Relaxed structures from a DFT study of an adatom of Cl on free-standing monolayer 1T-SnSe2

They can include metastable forms and reference structures, such as a clean host or a free molecule. Learned potentials proposed many of the starting structures, and made any amorphous part.

A slab (ClSe72Sn36, charge +2, net moment 1 μB), relaxed in r2SCAN+rVV10:
109
Lattice="22.8928 0 0 -11.4464 19.8258 0 0 0 19" pbc="T T F"
Se 20.893 1.159 7.018
Se 9.542 1.129 7.095
Se 13.355 1.123 7.092
Se 17.142 1.112 7.088
Se 0.034 4.391 7.145
Se 11.443 4.422 7.129
Se 15.248 4.418 7.104
Se 19.059 4.432 7.088
Se -1.896 7.694 7.101
Se 1.931 7.686 7.146
Se 13.341 7.709 7.126
Se 17.155 7.706 7.091
Se -3.813 11.006 7.067
Se 0.022 11 7.081
Se 3.843 11.002 7.131
Se 15.244 11.005 7.09
Se -5.724 14.336 7.1
Se -1.897 14.318 7.059
Se 1.936 14.314 7.081
Se 5.757 14.318 7.142
Se -3.824 17.625 7.103
Se 0.014 17.633 7.068
Se 3.839 17.629 7.101
Se 7.662 17.613 7.142
Se 5.689 1.115 7.195
Se 3.814 4.379 7.209
Se 7.616 4.414 7.168
Se 5.724 7.697 7.176
Se 9.531 7.716 7.164
Se 7.644 11.024 7.172
Se 11.434 11.025 7.159
Se 9.56 14.337 7.196
Se 13.33 14.341 7.175
Se 1.937 1.02 7.328
Se -7.652 17.647 7.335
Se 11.527 17.647 7.307
Sn 22.663 0.138 8.577
Sn -3.789 13.205 8.641
Sn 0.013 13.215 8.641
Sn -1.879 16.513 8.642
Sn 7.691 0.002 8.672
Sn 11.461 0.002 8.656
Sn 15.245 0.006 8.68
Sn 19.009 0.01 8.673
Sn 9.547 3.32 8.714
Sn 13.346 3.316 8.706
Sn 17.149 3.321 8.68
Sn -1.946 3.37 8.672
Sn -3.826 6.63 8.679
Sn 0.003 6.621 8.711
Sn 11.439 6.617 8.731
Sn 15.252 6.618 8.705
Sn -5.715 9.909 8.654
Sn -1.896 9.917 8.65
Sn 1.915 9.917 8.692
Sn 5.727 9.914 8.744
Sn 13.349 9.905 8.707
Sn -7.6 13.174 8.664
Sn 3.819 13.214 8.691
Sn -5.657 16.49 8.737
Sn 1.915 16.517 8.651
Sn 5.719 16.52 8.709
Sn 1.908 3.331 8.804
Sn 5.749 3.328 8.79
Sn 3.822 6.619 8.771
Sn 7.636 6.62 8.757
Sn 9.534 9.907 8.752
Sn 7.628 13.212 8.764
Sn 11.44 13.187 8.773
Sn 9.519 16.513 8.79
Sn 3.931 0.044 8.887
Sn 13.369 16.404 8.851
Se 19.065 2.214 10.238
Se -3.809 8.826 10.248
Se -5.692 12.105 10.245
Se -1.895 12.113 10.226
Se 0.013 15.417 10.227
Se -1.87 18.708 10.249
Se 1.908 18.718 10.249
Se -0.072 2.201 10.278
Se 7.663 2.175 10.307
Se 11.45 2.185 10.271
Se 15.26 2.205 10.264
Se -1.923 5.523 10.277
Se 1.888 5.526 10.345
Se 9.546 5.501 10.317
Se 13.357 5.511 10.29
Se 17.171 5.515 10.263
Se -0.01 8.825 10.269
Se 3.8 8.831 10.319
Se 7.628 8.819 10.335
Se 11.461 8.818 10.314
Se 15.281 8.827 10.268
Se 1.896 12.128 10.259
Se 5.704 12.127 10.316
Se 9.538 12.113 10.345
Se 13.395 12.113 10.296
Se -7.54 15.319 10.349
Se -3.756 15.39 10.257
Se 3.804 15.429 10.268
Se 7.612 15.434 10.337
Se 5.712 18.736 10.277
Se 9.523 18.786 10.277
Se 3.821 2.228 10.416
Se 5.729 5.517 10.354
Se 11.433 15.407 10.394
Se -5.567 18.7 10.359
Se -8.844 18.314 10.843
Cl -10.406 19.292 11.982

A slab (ClSe72Sn36, charge +2, net moment 1 μB), relaxed in r2SCAN+rVV10:
109
Lattice="22.8928 0 0 -11.4464 19.8258 0 0 0 19" pbc="T T F"
Se 11.434 17.514 7.011
Se -1.909 7.706 7.118
Se 1.888 7.708 7.117
Se 5.736 7.706 7.105
Se 9.539 7.703 7.138
Se 13.335 7.702 7.139
Se 17.137 7.702 7.107
Se -3.835 11.023 7.083
Se -0.009 11.028 7.082
Se 3.814 11.025 7.088
Se 7.634 11.006 7.106
Se 11.436 10.997 7.112
Se 15.238 11.005 7.102
Se -5.743 14.336 7.107
Se -1.92 14.347 7.099
Se 1.902 14.347 7.105
Se 5.721 14.337 7.117
Se 9.517 14.288 7.093
Se 13.353 14.288 7.088
Se -7.641 17.658 7.138
Se -3.835 17.655 7.15
Se -0.009 17.654 7.147
Se 7.618 17.658 7.149
Se 5.691 1.116 7.2
Se 9.519 1.111 7.181
Se 13.357 1.111 7.186
Se 17.182 1.115 7.211
Se 3.801 4.379 7.187
Se 7.622 4.395 7.169
Se 11.438 4.401 7.174
Se 15.253 4.393 7.174
Se 19.072 4.376 7.195
Se 3.816 17.654 7.16
Se 1.84 1.169 7.308
Se 21.031 1.169 7.318
Se -0.012 4.381 7.342
Sn 11.437 19.559 8.567
Sn 7.635 6.613 8.721
Sn 11.437 6.602 8.742
Sn 15.238 6.611 8.724
Sn 3.833 6.663 8.678
Sn 19.04 6.662 8.682
Sn -1.92 9.945 8.661
Sn 1.9 9.945 8.664
Sn 5.717 9.926 8.672
Sn 9.53 9.903 8.717
Sn 13.343 9.903 8.717
Sn 17.155 9.926 8.67
Sn -3.821 13.228 8.665
Sn -0.01 13.232 8.666
Sn 3.8 13.228 8.674
Sn 7.611 13.2 8.691
Sn 11.437 13.193 8.685
Sn 15.26 13.202 8.685
Sn -5.727 16.521 8.711
Sn -1.914 16.529 8.707
Sn 1.893 16.528 8.713
Sn 5.705 16.52 8.723
Sn 9.495 16.457 8.674
Sn 13.376 16.458 8.668
Sn 7.63 0.003 8.771
Sn 11.436 0.006 8.756
Sn 15.242 0.003 8.78
Sn 5.745 3.318 8.782
Sn 9.539 3.307 8.762
Sn 13.335 3.307 8.765
Sn 17.128 3.317 8.791
Sn -0.009 6.684 8.75
Sn -7.622 19.817 8.789
Sn 7.601 19.816 8.801
Sn 1.993 3.383 8.865
Sn 20.88 3.382 8.876
Se -1.921 12.131 10.247
Se 11.438 15.409 10.237
Se 11.436 2.201 10.344
Se 5.701 5.547 10.308
Se 9.522 5.519 10.325
Se 13.35 5.519 10.327
Se 17.172 5.548 10.313
Se 3.807 8.849 10.264
Se 7.604 8.825 10.283
Se 11.436 8.816 10.301
Se 15.269 8.825 10.283
Se -3.827 8.851 10.264
Se -0.011 8.879 10.277
Se -5.725 12.121 10.259
Se 1.897 12.131 10.251
Se 5.705 12.119 10.266
Se 9.527 12.118 10.273
Se 13.347 12.118 10.27
Se -7.643 15.406 10.276
Se -3.828 15.411 10.279
Se -0.012 15.409 10.281
Se 3.805 15.41 10.289
Se 7.623 15.405 10.286
Se -9.592 18.675 10.268
Se -5.737 18.704 10.338
Se -1.917 18.707 10.327
Se 1.893 18.707 10.333
Se 9.574 18.673 10.274
Se 3.824 2.198 10.4
Se 7.626 2.206 10.352
Se 15.245 2.207 10.36
Se 19.048 2.198 10.411
Se -1.968 5.647 10.365
Se 1.95 5.645 10.36
Se 5.715 18.704 10.351
Se -0.009 3.008 10.845
Cl -0.009 1.171 11.989

A slab (ClSe72Sn36, charge +2, net moment 1 μB), relaxed in r2SCAN+rVV10:
109
Lattice="22.8928 0 0 -11.4464 19.8258 0 0 0 19" pbc="T T F"
Se 5.797 1.144 6.89
Se 20.905 1.146 6.912
Se 1.904 7.699 6.939
Se 5.735 7.702 6.944
Se -3.828 11.001 6.95
Se -0.006 11.007 6.928
Se 3.822 11.01 6.927
Se 7.644 11.008 6.946
Se 13.353 14.234 6.894
Se -5.731 14.315 6.947
Se -1.912 14.32 6.932
Se 1.911 14.328 6.928
Se 5.732 14.327 6.942
Se -3.817 17.629 6.946
Se 0.005 17.639 6.95
Se 1.903 1.066 7.017
Se 9.568 1.113 6.957
Se 13.359 1.116 6.985
Se 17.146 1.115 6.98
Se -0.009 4.395 6.965
Se 3.815 4.397 6.952
Se 7.656 4.419 6.953
Se 11.462 4.408 6.989
Se 15.258 4.408 7.002
Se 19.053 4.418 6.979
Se -1.924 7.697 6.959
Se 9.556 7.701 6.969
Se 13.36 7.696 6.99
Se 17.158 7.698 6.985
Se 11.447 10.986 6.957
Se 15.265 10.983 6.959
Se 9.546 14.322 6.956
Se -7.659 17.638 7.004
Se 3.819 17.641 6.961
Se 7.635 17.634 6.968
Se 11.472 17.642 7.018
Sn 7.683 0.002 8.523
Sn 3.98 0.091 8.46
Sn 22.726 0.094 8.477
Sn 1.909 3.323 8.546
Sn 5.752 3.347 8.524
Sn 0 6.621 8.53
Sn 3.818 6.622 8.518
Sn 7.639 6.622 8.543
Sn -1.902 9.914 8.522
Sn 1.91 9.918 8.502
Sn 5.719 9.914 8.516
Sn 9.53 9.897 8.546
Sn -3.804 13.209 8.514
Sn 0.007 13.213 8.498
Sn 3.811 13.212 8.504
Sn 7.619 13.207 8.522
Sn 11.423 13.17 8.529
Sn 15.285 13.171 8.525
Sn 13.356 16.335 8.465
Sn -5.705 16.51 8.529
Sn -1.895 16.514 8.514
Sn 1.909 16.515 8.523
Sn 5.711 16.514 8.534
Sn 11.462 0 8.556
Sn 15.246 0.001 8.571
Sn 19.024 0.003 8.554
Sn 9.556 3.315 8.557
Sn 13.354 3.308 8.591
Sn 17.151 3.314 8.586
Sn 20.955 3.347 8.552
Sn 11.448 6.606 8.578
Sn 15.257 6.605 8.592
Sn 19.068 6.62 8.569
Sn -5.717 9.898 8.557
Sn 13.353 9.892 8.562
Sn 9.522 16.51 8.55
Se -9.535 18.722 9.966
Se -0.017 2.206 10.116
Se 3.841 2.204 10.102
Se 7.626 2.198 10.105
Se 11.437 2.193 10.148
Se 19.081 2.2 10.132
Se -1.899 5.523 10.136
Se 1.912 5.512 10.118
Se 5.718 5.517 10.116
Se 9.525 5.509 10.14
Se -3.799 8.826 10.134
Se 0.009 8.82 10.103
Se 3.808 8.816 10.097
Se 7.614 8.819 10.12
Se 11.437 8.819 10.142
Se 15.266 8.822 10.15
Se -5.709 12.119 10.119
Se -1.9 12.123 10.098
Se 1.905 12.115 10.086
Se 5.713 12.117 10.099
Se 9.526 12.112 10.119
Se 13.355 12.121 10.108
Se -7.634 15.4 10.1
Se -3.812 15.417 10.107
Se -0.004 15.408 10.098
Se 3.811 15.405 10.106
Se 7.627 15.412 10.122
Se 11.457 15.397 10.107
Se -5.707 18.737 10.098
Se -1.904 18.71 10.118
Se 1.902 18.702 10.134
Se 5.713 18.708 10.139
Se 9.526 18.737 10.118
Se 15.259 2.193 10.162
Se 13.348 5.509 10.166
Se 17.177 5.513 10.162
Cl -9.516 18.702 12.11

A slab (ClSe72Sn36, charge +1), relaxed in r2SCAN+rVV10:
109
Lattice="22.8928 0 0 -11.4464 19.8258 0 0 0 19" pbc="T T F"
Se 1.965 1.134 6.909
Se 17.113 1.136 6.912
Se 3.827 4.417 6.947
Se 7.637 4.403 6.949
Se 9.541 7.697 6.947
Se 7.622 10.985 6.945
Se 11.46 10.984 6.944
Se 9.541 14.212 6.886
Se 5.739 1.1 6.951
Se 9.541 1.098 6.957
Se 13.341 1.1 6.954
Se 20.985 1.095 7.009
Se 0.003 4.411 6.964
Se 11.445 4.403 6.95
Se 15.253 4.418 6.95
Se 19.078 4.41 6.967
Se -1.906 7.713 6.969
Se 1.91 7.714 6.964
Se 5.724 7.704 6.953
Se 13.358 7.704 6.954
Se 17.172 7.714 6.966
Se -3.813 11.018 6.972
Se 0.002 11.018 6.971
Se 3.817 11.017 6.966
Se 15.265 11.015 6.966
Se -5.724 14.32 6.974
Se -1.905 14.319 6.973
Se 1.914 14.322 6.975
Se 5.73 14.325 6.973
Se 13.353 14.322 6.97
Se -7.638 17.622 6.971
Se -3.815 17.619 6.968
Se 0.005 17.62 6.97
Se 3.829 17.623 6.976
Se 7.679 17.643 7.045
Se 11.407 17.638 7.037
Sn 3.859 0.002 8.533
Sn 7.644 -0.002 8.539
Sn 11.437 -0.002 8.541
Sn 15.22 0.003 8.538
Sn 0.136 0.101 8.488
Sn 18.94 0.108 8.491
Sn -1.905 3.336 8.55
Sn 1.934 3.346 8.529
Sn 5.737 3.309 8.527
Sn 9.54 3.302 8.533
Sn 13.343 3.31 8.53
Sn 17.146 3.348 8.532
Sn -3.815 6.625 8.546
Sn 0.004 6.625 8.544
Sn 3.823 6.616 8.536
Sn 7.634 6.601 8.531
Sn 11.447 6.601 8.532
Sn 15.258 6.617 8.539
Sn -5.718 9.916 8.547
Sn 1.908 9.916 8.546
Sn 5.716 9.893 8.537
Sn 9.541 9.886 8.523
Sn 13.365 9.893 8.538
Sn -7.619 13.209 8.549
Sn 7.605 13.156 8.526
Sn 11.477 13.155 8.525
Sn 9.544 16.29 8.457
Sn -5.712 16.517 8.55
Sn -1.905 16.518 8.549
Sn -1.905 9.92 8.55
Sn -3.81 13.216 8.553
Sn -0.001 13.216 8.553
Sn 3.809 13.21 8.55
Sn -9.52 16.513 8.562
Sn 1.902 16.517 8.553
Sn 5.711 16.513 8.567
Se 9.54 18.726 9.986
Se 0.02 2.219 10.115
Se 3.817 2.205 10.1
Se 7.631 2.202 10.112
Se 11.448 2.202 10.113
Se 15.264 2.206 10.103
Se 19.061 2.222 10.119
Se -1.905 5.516 10.128
Se 1.914 5.516 10.12
Se 5.725 5.503 10.11
Se 9.54 5.503 10.109
Se 13.355 5.504 10.112
Se 17.167 5.517 10.123
Se -3.813 8.815 10.128
Se 0.002 8.815 10.127
Se 3.816 8.808 10.121
Se 7.634 8.805 10.109
Se 11.447 8.805 10.11
Se 15.265 8.809 10.123
Se -5.721 12.116 10.13
Se -1.905 12.117 10.132
Se 1.91 12.115 10.13
Se 5.721 12.1 10.123
Se 9.541 12.103 10.092
Se 13.361 12.1 10.122
Se -7.631 15.417 10.134
Se -3.814 15.419 10.13
Se 0.003 15.419 10.131
Se 3.82 15.417 10.137
Se 7.651 15.384 10.108
Se 11.435 15.384 10.107
Se -9.533 18.744 10.114
Se -5.716 18.724 10.123
Se -1.907 18.723 10.124
Se 1.903 18.724 10.126
Se 5.72 18.746 10.117
Cl 9.574 19.03 12.114

A slab (ClSe72Sn36, charge +1), relaxed in r2SCAN+rVV10:
109
Lattice="22.8928 0 0 -11.4464 19.8258 0 0 0 19" pbc="T T F"
Se 3.873 4.433 6.918
Se 18.979 4.465 6.89
Se 11.454 17.557 6.913
Se 1.911 1.1 7.006
Se 5.735 1.098 6.969
Se 9.547 1.099 6.971
Se 13.359 1.102 6.972
Se 17.181 1.106 6.973
Se 21.033 1.133 7.045
Se -0.003 4.359 7.043
Se 7.649 4.406 6.958
Se 11.444 4.408 6.968
Se 15.231 4.413 6.959
Se -1.906 7.703 6.982
Se 1.905 7.698 6.977
Se 5.733 7.718 6.957
Se 9.544 7.711 6.962
Se 13.347 7.715 6.968
Se 17.15 7.736 6.964
Se -3.813 11.011 6.982
Se 0.001 11.006 6.979
Se 3.815 11.01 6.966
Se 7.634 11.011 6.959
Se 11.449 11.008 6.962
Se 15.261 11.016 6.973
Se -5.716 14.312 6.976
Se -1.904 14.313 6.977
Se 1.91 14.316 6.969
Se 5.727 14.32 6.962
Se 9.538 14.304 6.952
Se 13.366 14.3 6.958
Se -7.621 17.614 6.97
Se -3.809 17.619 6.974
Se 0.006 17.621 6.972
Se 3.823 17.626 6.97
Se 7.642 17.633 6.969
Sn 20.782 3.426 8.449
Sn 5.774 3.302 8.537
Sn 9.551 3.303 8.548
Sn 17.103 3.31 8.534
Sn 2.064 3.361 8.496
Sn 3.841 6.639 8.54
Sn 7.644 6.614 8.537
Sn 11.443 6.611 8.549
Sn 15.241 6.621 8.545
Sn 19.04 6.666 8.54
Sn 5.731 9.92 8.54
Sn 9.54 9.912 8.542
Sn 3.817 13.217 8.543
Sn 7.628 13.206 8.537
Sn 11.448 13.202 8.536
Sn -9.509 16.476 8.535
Sn 1.91 16.518 8.548
Sn 5.72 16.515 8.543
Sn 9.525 16.482 8.533
Sn 11.479 19.655 8.494
Sn -7.597 19.807 8.55
Sn -3.795 19.817 8.55
Sn 3.809 19.82 8.55
Sn 13.335 3.305 8.55
Sn 0.005 6.624 8.57
Sn -5.733 9.93 8.559
Sn -1.906 9.923 8.561
Sn 1.912 9.921 8.552
Sn 13.35 9.914 8.552
Sn -7.622 13.207 8.553
Sn -3.808 13.216 8.559
Sn 0.005 13.219 8.554
Sn -5.705 16.509 8.552
Sn -1.897 16.516 8.553
Sn 0.006 19.82 8.551
Sn 7.622 19.816 8.563
Se 0.006 2.197 9.992
Se 3.843 2.204 10.121
Se 7.643 2.198 10.128
Se 11.446 2.199 10.132
Se 15.25 2.201 10.13
Se 19.062 2.234 10.106
Se -1.942 5.506 10.112
Se 1.929 5.496 10.12
Se 5.727 5.503 10.108
Se 9.536 5.506 10.124
Se 13.351 5.508 10.128
Se 17.164 5.509 10.107
Se -3.821 8.822 10.139
Se 0.003 8.809 10.142
Se 3.821 8.815 10.126
Se 7.63 8.81 10.119
Se 11.443 8.813 10.126
Se 15.258 8.813 10.131
Se -5.72 12.119 10.14
Se -1.9 12.116 10.138
Se 1.913 12.115 10.129
Se 5.725 12.116 10.12
Se 9.538 12.118 10.117
Se 13.352 12.119 10.126
Se -7.621 15.413 10.131
Se -3.806 15.419 10.135
Se 0.008 15.418 10.132
Se 3.821 15.42 10.124
Se 7.631 15.415 10.119
Se 11.451 15.42 10.105
Se -9.525 18.698 10.121
Se -5.712 18.719 10.132
Se -1.9 18.72 10.132
Se 1.914 18.72 10.129
Se 5.728 18.725 10.132
Se 9.559 18.709 10.113
Cl 0.338 2.041 12.11

A slab (ClSe72Sn36, charge +1), relaxed in r2SCAN+rVV10:
109
Lattice="22.8928 0 0 -11.4464 19.8258 0 0 0 19" pbc="T T F"
Se 20.898 1.153 6.971
Se 19.059 4.437 7.05
Se 9.526 1.103 7.133
Se 13.336 1.103 7.089
Se 17.136 1.104 7.051
Se 0.03 4.404 7.106
Se 11.429 4.412 7.11
Se 15.242 4.418 7.07
Se -1.899 7.715 7.098
Se 1.923 7.703 7.134
Se 5.722 7.703 7.149
Se 9.529 7.714 7.132
Se 13.341 7.722 7.107
Se 17.159 7.727 7.087
Se -3.813 11.024 7.118
Se 0.009 11.014 7.121
Se 3.825 11.01 7.136
Se 7.635 11.018 7.146
Se 11.441 11.024 7.146
Se 15.255 11.026 7.127
Se -1.91 14.322 7.14
Se 1.914 14.313 7.122
Se 5.737 14.311 7.132
Se -0.005 17.619 7.121
Se 3.817 17.616 7.1
Se 7.648 17.604 7.105
Se 5.7 1.098 7.216
Se 3.821 4.381 7.181
Se 7.618 4.404 7.154
Se -5.724 14.342 7.178
Se 9.56 14.325 7.17
Se 13.347 14.336 7.198
Se -3.833 17.616 7.181
Se 1.949 1.023 7.29
Se 11.527 17.628 7.27
Se -7.661 17.648 7.387
Sn 22.677 0.126 8.525
Sn 19.01 0.004 8.627
Sn 17.146 3.319 8.63
Sn -1.944 3.367 8.624
Sn 7.683 -0.001 8.746
Sn 11.46 -0.001 8.691
Sn 15.243 0.002 8.659
Sn 9.546 3.312 8.713
Sn 13.347 3.31 8.667
Sn -3.827 6.629 8.657
Sn -0.002 6.623 8.688
Sn 3.817 6.618 8.734
Sn 7.635 6.615 8.724
Sn 11.444 6.611 8.695
Sn 15.254 6.614 8.665
Sn -5.716 9.906 8.688
Sn -1.902 9.915 8.689
Sn 1.91 9.916 8.709
Sn 5.723 9.913 8.723
Sn 9.535 9.905 8.721
Sn 13.352 9.904 8.707
Sn -7.605 13.178 8.738
Sn -3.8 13.205 8.722
Sn 0.008 13.214 8.705
Sn 3.815 13.215 8.708
Sn 7.624 13.211 8.729
Sn -1.888 16.517 8.724
Sn 1.91 16.518 8.69
Sn 5.711 16.517 8.688
Sn 9.513 16.51 8.744
Sn 1.904 3.333 8.755
Sn 5.745 3.327 8.772
Sn 11.437 13.185 8.759
Sn -5.676 16.496 8.817
Sn 3.924 0.062 8.9
Sn 13.345 16.399 8.868
Se -0.07 2.194 10.227
Se 15.268 2.207 10.227
Se 19.068 2.21 10.186
Se -1.923 5.506 10.243
Se 17.17 5.503 10.226
Se 5.724 18.739 10.245
Se 9.529 18.784 10.227
Se 7.654 2.209 10.319
Se 11.462 2.204 10.267
Se 1.884 5.521 10.308
Se 5.724 5.525 10.323
Se 9.548 5.511 10.289
Se 13.362 5.505 10.253
Se -3.81 8.798 10.259
Se -0.005 8.809 10.275
Se 3.809 8.817 10.301
Se 7.629 8.814 10.303
Se 11.449 8.805 10.286
Se 15.269 8.801 10.263
Se -5.7 12.078 10.299
Se -1.894 12.102 10.285
Se 1.91 12.116 10.287
Se 5.718 12.12 10.3
Se 9.526 12.108 10.316
Se 13.36 12.097 10.309
Se -3.768 15.393 10.338
Se 0.021 15.416 10.286
Se 3.818 15.427 10.275
Se 7.612 15.435 10.303
Se -1.855 18.724 10.303
Se 1.928 18.728 10.261
Se 3.802 2.256 10.398
Se -7.573 15.322 10.389
Se 11.397 15.403 10.38
Se -5.592 18.72 10.4
Se -8.93 18.363 10.805
Cl -10.453 19.305 12.029

A slab (ClSe72Sn36, net moment 1 μB), relaxed in r2SCAN+rVV10:
109
Lattice="22.8928 0 0 -11.4464 19.8258 0 0 0 19" pbc="T T F"
Se 5.723 1.094 6.95
Se 9.536 1.096 6.939
Se 13.354 1.098 6.931
Se 17.172 1.097 6.933
Se 20.986 1.097 6.943
Se 0.009 4.413 6.922
Se 3.809 4.414 6.924
Se 7.63 4.404 6.927
Se 11.444 4.402 6.924
Se 15.263 4.403 6.92
Se 19.079 4.405 6.919
Se -1.907 7.715 6.915
Se 1.91 7.719 6.92
Se 5.725 7.715 6.92
Se 9.537 7.709 6.918
Se 13.354 7.708 6.915
Se 17.171 7.71 6.914
Se -3.813 11.021 6.92
Se 0.003 11.022 6.924
Se 3.817 11.022 6.926
Se 7.631 11.021 6.923
Se 11.444 11.012 6.916
Se 15.265 11.013 6.915
Se -5.718 14.327 6.932
Se -1.905 14.324 6.935
Se 1.91 14.324 6.934
Se 5.724 14.324 6.936
Se 9.538 14.328 6.933
Se 13.355 14.291 6.892
Se 0.001 17.624 6.94
Se 3.818 17.624 6.939
Se 1.909 1.089 6.998
Se -3.817 17.626 6.955
Se 7.637 17.625 6.952
Se -7.602 17.67 6.962
Se 11.421 17.671 6.961
Sn 13.357 16.428 8.432
Sn 7.639 0.003 8.534
Sn 11.449 0.002 8.514
Sn 15.262 0.002 8.511
Sn 19.071 0.004 8.526
Sn -1.906 3.316 8.5
Sn 1.91 3.323 8.52
Sn 5.721 3.313 8.507
Sn 9.539 3.304 8.507
Sn 13.355 3.304 8.501
Sn 17.17 3.305 8.501
Sn -3.813 6.61 8.492
Sn 0.001 6.615 8.493
Sn 3.817 6.615 8.496
Sn 7.63 6.609 8.498
Sn 11.446 6.607 8.495
Sn 15.263 6.607 8.492
Sn -5.716 9.907 8.492
Sn -1.905 9.915 8.495
Sn 1.909 9.917 8.501
Sn 5.723 9.916 8.498
Sn 9.534 9.907 8.495
Sn 13.355 9.908 8.492
Sn -7.61 13.2 8.501
Sn -3.81 13.218 8.506
Sn 0.002 13.219 8.508
Sn 3.816 13.22 8.509
Sn 7.629 13.219 8.507
Sn 11.429 13.2 8.501
Sn -5.719 16.522 8.535
Sn -1.904 16.523 8.521
Sn 1.91 16.524 8.515
Sn 5.724 16.524 8.52
Sn 9.539 16.524 8.534
Sn 3.852 0.03 8.564
Sn 22.858 0.035 8.56
Se -0.019 2.249 10.104
Se 3.836 2.247 10.108
Se 7.639 2.214 10.091
Se 11.451 2.208 10.083
Se 15.262 2.209 10.08
Se 19.072 2.215 10.084
Se -1.91 5.519 10.072
Se 1.908 5.527 10.082
Se 5.725 5.519 10.078
Se 9.54 5.512 10.076
Se 13.356 5.511 10.072
Se 17.17 5.512 10.07
Se -3.813 8.809 10.07
Se -0.001 8.814 10.073
Se 3.818 8.815 10.075
Se 7.63 8.81 10.074
Se 11.448 8.81 10.069
Se 15.263 8.81 10.067
Se -5.715 12.1 10.078
Se -1.906 12.113 10.08
Se 1.909 12.116 10.083
Se 5.725 12.115 10.082
Se 9.535 12.102 10.079
Se 13.356 12.112 10.063
Se -7.623 15.384 10.08
Se -3.812 15.413 10.098
Se 0.003 15.419 10.091
Se 3.816 15.42 10.091
Se 7.632 15.415 10.097
Se 11.443 15.387 10.08
Se -9.538 18.665 10.141
Se -5.707 18.725 10.125
Se -1.898 18.727 10.101
Se 1.91 18.727 10.091
Se 5.719 18.73 10.097
Se 9.526 18.729 10.121
Cl 1.917 0.187 12.108

A slab (ClSe72Sn36, net moment 1 μB), relaxed in r2SCAN+rVV10:
109
Lattice="22.8928 0 0 -11.4464 19.8258 0 0 0 19" pbc="T T F"
Se 5.623 1.106 6.427
Se 9.513 1.098 6.365
Se 13.38 1.1 6.367
Se 17.271 1.111 6.431
Se 3.775 4.39 6.45
Se 7.607 4.397 6.384
Se 11.449 4.398 6.37
Se 15.289 4.399 6.397
Se -1.899 7.714 6.449
Se 1.893 7.713 6.439
Se 5.705 7.7 6.396
Se 9.535 7.698 6.382
Se 13.365 7.699 6.392
Se 17.188 7.702 6.418
Se -3.818 11.02 6.415
Se -0.004 11.019 6.413
Se 3.814 11.021 6.395
Se 7.626 10.996 6.385
Se 11.451 10.995 6.4
Se 15.271 10.995 6.405
Se -5.742 14.335 6.405
Se -1.916 14.325 6.393
Se 1.911 14.326 6.384
Se 5.742 14.338 6.388
Se 9.546 14.293 6.414
Se 13.353 14.293 6.424
Se -3.849 17.626 6.388
Se -0.001 17.624 6.37
Se 3.848 17.63 6.381
Se -0.004 4.406 6.549
Se 19.118 4.392 6.465
Se -7.708 17.672 6.486
Se 7.709 17.676 6.48
Se 11.447 17.653 6.606
Se 1.664 1.087 6.699
Se 21.215 1.091 6.698
Sn 9.533 3.298 7.94
Sn 13.36 3.298 7.946
Sn 0 19.823 7.937
Sn 7.599 0.001 7.954
Sn 15.294 0.001 7.954
Sn 5.712 3.305 7.989
Sn 17.181 3.305 8.003
Sn -3.813 6.617 8.016
Sn 3.814 6.617 7.998
Sn 7.627 6.601 7.959
Sn 11.447 6.597 7.956
Sn 15.266 6.601 7.977
Sn -5.725 9.913 7.991
Sn -1.911 9.931 8.002
Sn 1.911 9.931 7.99
Sn 5.725 9.913 7.966
Sn 9.537 9.896 7.965
Sn 13.356 9.896 7.978
Sn -3.827 13.233 7.977
Sn 0 13.233 7.972
Sn 3.827 13.233 7.959
Sn 7.643 13.205 7.961
Sn 11.447 13.184 7.996
Sn 15.249 13.205 7.98
Sn -5.757 16.536 7.988
Sn -1.919 16.532 7.956
Sn 1.92 16.532 7.95
Sn 5.757 16.535 7.975
Sn 9.617 16.485 8.003
Sn 13.275 16.486 8.011
Sn 3.722 0.032 8.069
Sn 19.169 0.031 8.072
Sn 1.919 3.303 8.096
Sn 20.976 3.303 8.108
Sn 0 6.633 8.056
Se 7.636 2.198 9.533
Se 11.445 2.194 9.512
Se 15.255 2.194 9.54
Se 9.537 5.491 9.527
Se 13.35 5.489 9.536
Se 7.628 8.797 9.539
Se 11.442 8.785 9.542
Se 1.917 12.142 9.548
Se 5.729 12.124 9.537
Se -3.825 15.437 9.547
Se 0.003 15.442 9.532
Se 3.827 15.434 9.534
Se 7.65 15.412 9.549
Se -1.914 18.735 9.519
Se 1.915 18.733 9.517
Se -1.923 5.545 9.637
Se 1.929 5.545 9.626
Se 5.731 5.51 9.559
Se 17.161 5.508 9.577
Se -3.82 8.829 9.581
Se 0.004 8.85 9.594
Se 3.824 8.83 9.562
Se 15.261 8.797 9.559
Se -5.729 12.126 9.559
Se -1.91 12.143 9.558
Se 9.531 12.08 9.555
Se 13.355 12.08 9.566
Se 11.443 15.335 9.639
Se -7.653 15.414 9.562
Se -5.726 18.738 9.564
Se 5.725 18.733 9.562
Se 3.843 2.224 9.652
Se 19.05 2.22 9.661
Se -9.278 18.548 9.933
Se 9.281 18.548 9.927
Se 0.002 2.549 9.997
Sn 0.001 0.013 10.287
Cl 11.443 19.802 12.635
